Relaxed surfaces of Cu4Ti3O8 (P2/c)

Miller indices refer to the conventional cell with roughly a = 6.0 Å, b = 12.1 Å, c = 5.1 Å, beta = 107.1°. A slab's termination, or an adsorbate's site, needn't be the most stable one. Unless it was free, the lattice is the bulk crystal's, which may come from another functional.

A (011) slab (24 Cu, 48 O and 18 Ti atoms), relaxed in r2SCAN:
90
Lattice="6.0422 0 0 1.5541 13.005 0 0 0 28.7936" pbc="T T F"
O 4.076 3.619 7.452
O 4.81 11.628 7.866
Cu 5.745 3.467 8.059
O 1.465 3.251 8.407
Ti 2.976 4.41 8.514
Cu 6.465 11.329 8.512
O 3.798 6.169 8.633
O 2.184 11.068 8.938
Ti 3.704 12.28 9.036
Cu 5.582 5.922 9.206
O 3.142 1.011 9.313
O 0.677 0.739 9.482
Cu 4.925 0.836 9.486
O 1.37 5.779 9.612
Ti 1.796 2.081 9.932
Ti 2.879 7.275 9.871
O 3.93 8.766 9.868
O 1.475 8.509 10.067
Cu 5.714 8.638 10.077
O 3.142 3.778 10.282
Ti 2.527 10.11 10.545
Cu 4.915 3.544 10.726
O 3.963 11.463 10.661
O 0.649 3.32 11.196
Cu 5.671 11.234 11.184
Ti 1.669 5.03 11.342
O 3.104 6.352 11.457
O 1.309 10.896 11.713
O 2.392 1.569 11.842
Cu 4.829 6.206 12.008
Cu 4.13 1.322 12.344
O 6.559 5.89 12.446
O 3.19 9.439 12.378
O 5.849 1.145 12.925
Ti 1.219 2.405 12.953
Cu 4.887 9.133 12.956
O 2.297 4.151 13.084
Ti 1.961 10.27 13.476
Cu 4.083 3.907 13.566
O 6.572 8.973 13.62
O 3.068 11.924 13.79
Cu 4.851 11.774 14.023
O 5.855 3.703 14.083
Ti 1.159 5.434 14.315
O 6.632 11.713 14.263
Ti 0.221 0.032 14.478
O 2.344 6.758 14.531
O 1.567 1.763 14.711
Cu 4.126 6.698 14.77
O 5.908 6.548 15.003
Cu 3.34 1.56 15.227
O 2.404 9.498 15.174
Ti 7.015 8.201 15.318
O 5.125 1.315 15.71
Ti 6.203 3.061 15.841
Cu 4.089 9.339 15.838
O 1.573 4.321 15.869
O 2.418 12.581 16.348
Cu 3.292 4.144 16.449
O 5.786 9.032 16.416
Cu 4.147 12.265 16.786
O 5.03 3.897 16.952
O 1.625 7.575 17.08
O 5.872 12.119 17.337
Ti 5.753 0.436 17.451
O 0.731 2.146 17.598
Cu 3.306 7.237 17.61
Cu 2.507 1.922 18.067
O 5.013 7.008 18.132
Ti 6.45 8.361 18.249
O 4.28 1.688 18.511
Cu 3.262 9.834 18.717
O 1.459 9.962 18.727
Ti 5.626 3.385 18.862
O 5.047 9.706 18.926
Ti 6.098 11.197 18.922
O 1.564 12.693 19.182
Cu 2.497 4.63 19.308
O 0.703 4.728 19.311
O 4.28 4.455 19.48
Cu 3.394 12.549 19.587
Ti 5.272 6.191 19.757
O 6.793 7.404 19.855
O 5.178 12.302 20.16
Ti 4.447 1.056 20.28
Cu 2.511 7.143 20.281
O 5.957 2.215 20.386
Cu 1.677 1.999 20.734
O 4.167 6.844 20.927
O 3.346 1.847 21.342

A (011) slab (24 Cu, 48 O and 18 Ti atoms), relaxed in r2SCAN with the first 44 atoms held:
90
Lattice="6.0422 0 0 1.5541 13.005 0 0 0 30.2707" pbc="T T F"
O 5.1 1.349 11.928
O 1.601 4.389 11.946
Cu 4.1 9.336 11.937
Ti 6.344 3.071 12.035
Cu 3.323 4.229 12.512
O 5.794 9.019 12.48
O 2.378 12.642 12.667
O 5.044 3.944 13.026
O 1.629 7.568 13.213
Cu 4.1 12.357 13.181
Ti 5.567 0.511 13.658
O 5.821 12.198 13.747
O 0.768 2.233 13.765
Cu 3.323 7.25 13.755
Ti 6.344 8.445 14.247
Cu 2.546 1.997 14.27
O 5.016 7.094 14.364
O 1.539 10.039 14.63
O 4.323 1.809 14.794
Cu 3.323 9.901 14.847
Ti 5.567 3.548 14.908
O 5.106 9.846 15.098
O 0.762 4.855 15.172
Cu 2.546 4.801 15.424
Ti 6.344 11.154 15.363
O 1.545 12.893 15.476
O 4.329 4.663 15.641
O 6.894 7.608 15.907
Ti 5.567 6.256 16.023
Cu 3.323 12.705 16.001
O 6.09 2.504 16.524
Cu 2.546 7.451 16.515
O 5.1 12.469 16.506
Ti 4.79 1.186 16.613
Cu 1.769 2.344 17.09
O 4.239 7.134 17.058
O 6.867 10.758 17.245
O 3.49 2.06 17.604
O 6.117 5.683 17.791
Cu 2.546 10.473 17.759
Ti 5.567 11.631 18.236
O 5.256 0.348 18.343
Cu 1.769 5.366 18.334
O 4.267 10.313 18.325
O 2.498 1.573 8.168
O 3.235 9.63 8.645
Cu 4.171 1.433 8.779
O 5.932 1.215 9.142
Ti 1.379 2.399 9.182
O 2.217 4.175 9.217
Cu 4.89 9.329 9.297
O 6.65 9.074 9.737
Cu 4.013 3.915 9.823
Ti 2.114 10.284 9.804
O 3.126 12.014 10.113
O 5.844 3.777 10.262
Cu 4.907 11.834 10.278
O 6.701 11.756 10.276
Ti 1.267 5.331 10.396
O 2.35 6.786 10.597
Ti 0.232 0.085 10.718
O 5.937 6.557 10.797
Cu 4.139 6.684 10.786
O 1.577 1.797 10.976
Cu 3.348 1.582 11.428
Ti 0.981 8.126 11.374
O 2.386 9.493 11.436
Cu 0.966 0.115 18.843
O 3.482 5.209 18.834
Ti 4.887 6.576 18.897
O 4.291 12.905 19.295
Cu 1.729 8.018 19.485
O 5.973 8.145 19.474
Ti 4.082 1.612 19.552
O 3.518 7.916 19.674
Ti 4.601 9.37 19.874
Cu 0.961 2.868 19.993
O 5.21 2.946 19.994
O 6.066 10.924 20.009
O 2.742 2.688 20.158
Cu 1.856 10.787 20.448
Ti 3.754 4.418 20.467
O 5.26 5.628 20.534
Cu 0.978 5.373 20.974
O 4.424 0.482 21.129
O 3.651 10.527 21.053
Ti 4.489 12.303 21.089
Cu 0.143 0.264 21.491
O 2.633 5.072 21.625
O 1.816 0.124 22.102

A (001) slab (24 Cu, 48 O and 18 Ti atoms), relaxed in r2SCAN:
90
Lattice="6.0422 0 0 0 12.0258 0 0 0 28.3219" pbc="T T F"
O 3.265 11.757 7.153
O 3.017 5.193 7.489
O 3.28 8 7.461
O 0.94 2.348 7.644
Cu 5.19 2.321 7.913
Cu 4.915 11.665 7.902
Ti 2.16 0.726 8.038
O 3.39 2.382 7.975
Cu 4.801 5.202 8.119
Ti 2.171 6.854 8.096
Cu 4.954 7.945 8.071
Ti 2.133 3.675 8.199
O 0.669 7.963 8.494
O 0.614 11.641 8.463
O 0.581 5.13 8.554
O 2.429 0.563 9.87
O 2.29 3.907 10.044
O 2.348 6.742 9.973
O 2.277 9.755 10.107
Ti 0.977 11.374 10.331
Ti 0.855 5.142 10.441
Ti 1.064 8.436 10.353
Cu 4.058 9.793 10.379
Cu 4.123 0.624 10.478
Cu 4.122 6.732 10.484
Cu 4.008 3.855 10.644
O 5.851 9.758 10.584
O 5.897 6.766 11.004
O 5.82 0.58 11.063
O 5.758 3.902 11.12
O 1.635 11.464 12.224
O 1.627 8.119 12.277
O 1.512 5.254 12.387
O 1.588 2.273 12.711
Cu 3.359 8.136 12.848
Ti 0.395 0.641 12.936
Cu 3.378 2.233 12.929
Cu 3.301 5.274 12.924
Cu 3.335 11.412 12.851
Ti 0.35 3.578 13.012
Ti 0.446 6.894 12.957
O 5.155 2.276 13.226
O 5.074 8.047 13.448
O 5.076 5.244 13.49
O 5.014 11.521 13.525
O 0.854 0.505 14.797
O 0.792 6.782 14.832
O 0.794 3.978 14.874
O 0.713 9.75 15.096
Ti 5.518 8.447 15.31
Ti 5.422 5.132 15.365
Cu 2.567 6.752 15.398
Cu 2.49 9.793 15.393
Ti 5.474 11.385 15.386
Cu 2.533 0.614 15.471
Cu 2.509 3.89 15.474
O 4.28 9.753 15.61
O 4.356 6.772 15.935
O 4.241 3.906 16.045
O 4.233 0.562 16.098
O 0.111 8.124 17.202
O 6.014 5.26 17.317
O 0.048 11.446 17.259
O 0.017 2.268 17.738
Cu 1.86 8.171 17.678
Cu 1.746 5.294 17.838
Cu 1.746 11.402 17.844
Cu 1.81 2.232 17.943
Ti 5.014 6.884 17.881
Ti 4.891 0.652 17.991
Ti 4.804 3.59 17.969
O 3.591 2.271 18.215
O 3.52 5.283 18.349
O 3.578 8.119 18.278
O 3.439 11.463 18.452
O 5.199 4.063 19.828
O 5.287 6.896 19.768
O 5.254 0.385 19.859
Ti 3.735 8.35 20.123
Ti 3.698 5.172 20.226
Cu 1.067 6.824 20.203
Cu 0.914 4.081 20.251
O 2.478 9.644 20.347
Ti 3.708 11.3 20.284
Cu 0.953 0.36 20.42
Cu 0.679 9.705 20.409
O 4.928 9.678 20.678
O 2.851 6.833 20.833
O 2.588 4.025 20.861
O 2.603 0.269 21.168

A (14-1) slab (40 Cu, 80 O and 30 Ti atoms), relaxed in r2SCAN:
150
Lattice="6.6823 0 0 2.8679 21.5696 0 0 0 26.0309" pbc="T T F"
O 3.655 2.157 7.165
O 1.86 5.695 7.241
O 6.299 10.407 7.221
Cu 4.579 9.802 7.447
O 2.879 9.075 7.49
Cu 2.021 1.519 7.602
O 4.794 13.628 7.553
O 3.682 16.195 7.637
O 9.017 18.779 7.657
O 0.355 0.799 7.826
O 7.644 21.301 7.776
O 7.378 8.047 7.912
Ti 5.107 1.788 8.03
Cu 0.637 4.574 7.964
Ti 2.398 7.142 8.034
Ti 7.777 9.849 7.955
Cu 3.557 12.444 8.088
Ti 5.255 15.145 8.181
Cu 8.743 15.535 8.236
Ti 9.281 20.697 8.245
Cu 5.795 7.338 8.26
Cu 7.416 18.055 8.268
Cu 6.051 20.621 8.258
Ti 3.852 17.934 8.356
O 5.966 3.448 8.489
O 4.207 6.611 8.558
O 2.025 11.62 8.607
O 5.764 17.269 8.637
O 4.476 19.767 8.601
O 7.131 14.789 8.659
O 4.668 1.749 9.803
O 2.177 6.874 9.922
O 7.402 9.902 9.914
O 3.552 4.305 10.109
O 6.346 12.461 10.144
O 4.997 15.056 10.061
O 9.095 20.428 10.065
O 3.673 17.747 10.195
Ti 5.383 3.561 10.341
Ti 3.905 6.122 10.335
Ti 8.133 11.517 10.311
Cu 7.268 6.166 10.388
Cu 3.287 0.847 10.52
Cu 1.955 3.567 10.509
Cu 6.028 8.891 10.511
Ti 6.83 14.195 10.453
Cu 4.753 11.673 10.552
Cu 3.424 14.279 10.626
Cu 7.477 19.743 10.61
O 5.677 5.398 10.722
Cu 8.775 16.957 10.668
Ti 5.584 17.122 10.72
Ti 4.145 19.875 10.808
O 7.057 2.869 11.047
O 1.821 13.482 11.039
O 5.901 18.891 10.974
O 4.597 7.991 11.117
O 3.167 10.976 11.13
O 7.187 16.17 11.111
O 4.811 21.464 11.236
O 4.865 3.038 12.218
O 3.318 6.164 12.373
O 5.015 16.583 12.401
O 7.645 11.352 12.472
O 6.325 14.028 12.48
O 3.547 19.604 12.47
O 6.203 0.539 12.724
O 2.228 8.757 12.665
Ti 6.518 2.368 12.778
Cu 3.25 2.472 12.813
Ti 3.982 7.788 12.781
Cu 1.916 5.156 12.903
Ti 2.709 10.535 12.866
Cu 7.306 7.963 13.048
Cu 6.033 10.57 13.006
Cu 4.707 13.26 13.025
Cu 3.434 15.868 12.983
Cu 8.824 18.675 13.128
Ti 8.031 13.296 13.165
Ti 6.758 16.042 13.25
Cu 7.491 21.358 13.218
O 1.67 1.722 13.307
Ti 4.222 21.463 13.252
O 8.513 15.074 13.366
O 7.194 4.227 13.561
O 5.726 7.248 13.63
O 4.416 9.803 13.551
O 3.096 12.479 13.559
O 7.422 17.666 13.658
O 5.876 20.793 13.812
O 5.929 2.367 14.795
O 3.553 7.661 14.92
O 7.574 12.855 14.901
O 6.144 15.839 14.914
O 2.237 10.349 14.992
O 3.683 20.962 14.984
O 4.84 4.94 15.057
Ti 6.596 3.956 15.222
Ti 5.156 6.708 15.311
O 5.064 18.433 15.309
Cu 3.263 4.087 15.421
Cu 1.965 6.874 15.363
Cu 7.317 9.551 15.404
Cu 4.585 1.414 15.511
Cu 5.988 12.158 15.479
Cu 4.712 14.94 15.52
Cu 8.785 20.263 15.522
Ti 3.911 9.636 15.578
Cu 3.472 17.665 15.643
Ti 2.608 12.313 15.72
Ti 6.835 17.708 15.696
Ti 5.357 20.27 15.689
O 7.067 6.084 15.836
O 4.394 11.369 15.887
O 7.188 19.526 15.922
O 1.645 3.403 15.966
O 5.743 8.775 15.969
O 3.339 13.928 16.117
O 8.563 16.956 16.109
O 3.204 0.512 16.228
O 6.264 4.063 17.43
O 4.976 6.561 17.394
O 3.609 9.042 17.372
O 2.033 12.211 17.424
O 6.533 17.219 17.472
O 4.774 20.383 17.542
Ti 6.889 5.896 17.675
Ti 1.46 3.134 17.786
Cu 4.69 3.21 17.773
Cu 3.324 5.776 17.763
Cu 1.997 8.296 17.795
Cu 4.946 16.493 17.771
Ti 5.486 8.686 17.85
Cu 7.183 11.387 17.943
Ti 2.766 0.473 18.001
Ti 8.342 16.689 17.997
Ti 2.964 13.982 18.076
O 3.363 15.784 18.119
Cu 3.421 19.256 18.067
O 0.835 1.462 18.205
O 3.096 2.53 18.255
Cu 5.852 0.742 18.429
O 1.723 5.052 18.374
O 7.059 7.636 18.393
O 5.946 10.203 18.477
O 7.861 14.756 18.541
Cu 6.161 14.029 18.584
O 4.442 13.423 18.81
O 8.88 18.136 18.79
O 4.218 0.104 18.866

A (12-1) slab (24 Cu, 48 O and 18 Ti atoms), relaxed in r2SCAN:
90
Lattice="6.6823 0 0 1.434 14.9926 0 0 0 26.3622" pbc="T T F"
O 3.528 4.779 7.432
Cu 1.941 4.192 8.007
O 5.987 6.151 8.126
Cu 1.14 6.54 8.053
O 2.492 9.602 8.13
Ti 5.024 4.534 8.324
O 6.987 3.507 8.4
Cu 7.512 9.106 8.642
O 4.72 2.536 8.675
O 5.77 8.774 9.116
O 4.637 11.369 9.094
Ti 3.885 9.508 9.167
Ti 6.362 2.073 9.349
O 6.137 0.098 9.38
Cu 3.155 2.016 9.389
O 3.651 7.613 9.525
Ti 5.451 7.026 9.796
O 1.563 1.366 9.983
O 4.706 5.115 10.014
Cu 2.071 7.101 10.212
O 2.268 12.657 10.217
Cu 5.967 14.624 10.175
Ti 2.389 14.494 10.341
Ti 4.107 11.93 10.634
O 7.094 6.672 10.79
O 4.329 14.005 10.791
O 3.382 10.194 10.905
Cu 3.312 4.508 10.982
Cu 7.389 12.129 11.008
O 6.177 2.445 11.142
O 5.772 11.672 11.712
O 4.911 7.229 11.802
Cu 2.001 9.458 11.821
Cu 4.566 1.955 11.875
O 1.916 3.821 11.892
Ti 1.249 2.167 12.011
O 2.209 14.962 12.134
O 2.983 1.293 12.503
Cu 3.305 6.815 12.568
Ti 6.518 6.763 12.596
O 7.256 8.788 12.705
O 3.582 12.459 12.833
Cu 7.301 14.392 12.833
Ti 4.111 14.517 12.88
O 6.172 5.014 13.12
O 1.701 6.259 13.242
Ti 5.196 11.748 13.482
Cu 2.005 11.873 13.529
O 5.724 13.806 13.529
O 0.616 2.485 13.657
Ti 1.355 4.51 13.766
Cu 4.567 4.458 13.795
O 4.889 9.979 13.859
O 7.097 11.304 14.229
Ti 6.624 9.106 14.351
Cu 5.872 1.814 14.541
O 5.956 7.451 14.47
Cu 3.306 9.318 14.487
O 2.961 4.044 14.561
O 3.534 14.593 14.65
O 1.696 8.828 15.22
Cu 4.56 6.764 15.38
Cu 1.918 14.137 15.354
O 4.491 1.079 15.458
O 0.778 4.601 15.572
O 4.977 12.26 15.571
Ti 5.199 14.335 15.728
Ti 6.917 11.772 16.022
O 7.039 13.608 16.145
Cu 5.802 4.172 16.15
Cu 3.339 11.642 16.187
O 3.167 6.158 16.348
O 6.31 9.906 16.379
Ti 2.422 4.247 16.566
O 4.222 3.659 16.837
Ti 1.51 9.199 17.013
Cu 4.718 9.257 16.973
O 1.736 11.175 16.982
Ti 3.988 1.765 17.195
O 2.102 2.499 17.246
O 4.67 14.896 17.268
Cu 0.36 2.167 17.72
O 3.152 8.736 17.687
Ti 2.849 6.738 18.038
O 0.886 7.765 17.962
O 5.381 1.67 18.232
O 1.886 5.121 18.237
Cu 6.732 4.732 18.309
Cu 5.931 7.08 18.355
O 4.345 6.493 18.93
